Relaxed structures from a DFT study of gaseous SbMe2(NHMe); name: dimethyl(methylamido)antimony

They can include metastable forms and fragments. An ion may have rearranged or come apart. Learned potentials proposed many of the starting structures.

The neutral form of SbMe2(NHMe) (3 C, 10 H, 1 N and 1 Sb atoms, singlet), relaxed in ωB97X-D3(BJ):
15
pbc="F F F"
Sb -0.989 -1.051 -0.425
C 0.285 -0.378 -2
H -0.328 -0.029 -2.845
H 0.923 0.451 -1.662
H 0.921 -1.207 -2.342
C -1.664 0.923 0.069
H -0.819 1.623 0.138
H -2.208 0.917 1.025
H -2.35 1.275 -0.718
C 1.213 -0.089 1.44
N 0.49 -1.249 0.942
H 0.615 0.583 2.086
H 1.578 0.511 0.591
H 2.103 -0.404 2.012
H 0.229 -1.877 1.69

The cation of SbMe2(NHMe) (3 C, 10 H, 1 N and 1 Sb atoms, charge +1, doublet), relaxed in ωB97X-D3(BJ):
15
pbc="F F F"
Sb 0.621 -0.418 -0.795
C 0.131 -1.817 0.711
H 0.961 -2.534 0.781
H 0.019 -1.274 1.66
H -0.792 -2.352 0.453
C 2.343 0.594 -0.106
H 2.482 1.518 -0.684
H 2.209 0.819 0.961
H 3.211 -0.063 -0.252
C -2.188 0.709 -0.379
N -0.759 0.976 -0.491
H -2.703 0.82 -1.348
H -2.63 1.426 0.331
H -2.355 -0.307 0.003
H -0.549 1.904 -0.846

The anion of SbMe2(NHMe) (3 C, 10 H, 1 N and 1 Sb atoms, charge -1, doublet), relaxed in ωB97X-D3(BJ):
15
pbc="F F F"
Sb -1.283 -0.485 0.262
C -0.161 -0.01 -1.541
H -0.85 0.391 -2.301
H 0.616 0.748 -1.345
H 0.317 -0.925 -1.925
C -1.884 1.71 0.248
H -0.998 2.355 0.378
H -2.586 1.905 1.077
H -2.375 1.972 -0.709
C 1.813 -1.094 0.845
N 0.524 -1.757 0.763
H 1.834 -0.183 1.491
H 2.132 -0.769 -0.161
H 2.615 -1.767 1.223
H 0.285 -2.089 1.696

The neutral form of SbMe(NHMe) (2 C, 7 H, 1 N and 1 Sb atoms, doublet), relaxed in ωB97X-D3(BJ):
11
pbc="F F F"
Sb -1.028 0.047 1.082
C 0.826 -0.167 2.142
H 1.491 0.669 1.922
H 1.308 -1.101 1.849
H 0.634 -0.19 3.216
C -0.836 0.155 -1.939
N -0.13 -0.141 -0.705
H -0.417 -0.416 -2.774
H -0.821 1.219 -2.21
H -1.883 -0.144 -1.839
H 0.856 0.068 -0.744

The cation of SbMe(NHMe) (2 C, 7 H, 1 N and 1 Sb atoms, charge +1, singlet), relaxed in ωB97X-D3(BJ):
11
pbc="F F F"
Sb -0.253 -0.35 1.357
C -2.102 -0.839 0.472
H -2.866 -0.17 0.877
H -2.07 -0.748 -0.613
H -2.368 -1.861 0.753
C 1.976 0.77 -0.349
N 0.606 0.257 -0.248
H 1.963 1.796 -0.722
H 2.559 0.149 -1.031
H 2.45 0.758 0.633
H 0.106 0.239 -1.13

The anion of SbMe(NHMe) (2 C, 7 H, 1 N and 1 Sb atoms, charge -1, singlet), relaxed in ωB97X-D3(BJ):
11
pbc="F F F"
Sb -1.42 -1.051 0.649
C -1.226 1.134 0.892
H -0.245 1.427 1.276
H -1.415 1.658 -0.049
H -1.984 1.454 1.617
C 1.359 -0.744 -0.533
N 0.029 -1.224 -0.855
H 1.421 0.337 -0.315
H 2.073 -0.954 -1.347
H 1.713 -1.265 0.363
H -0.303 -0.772 -1.697
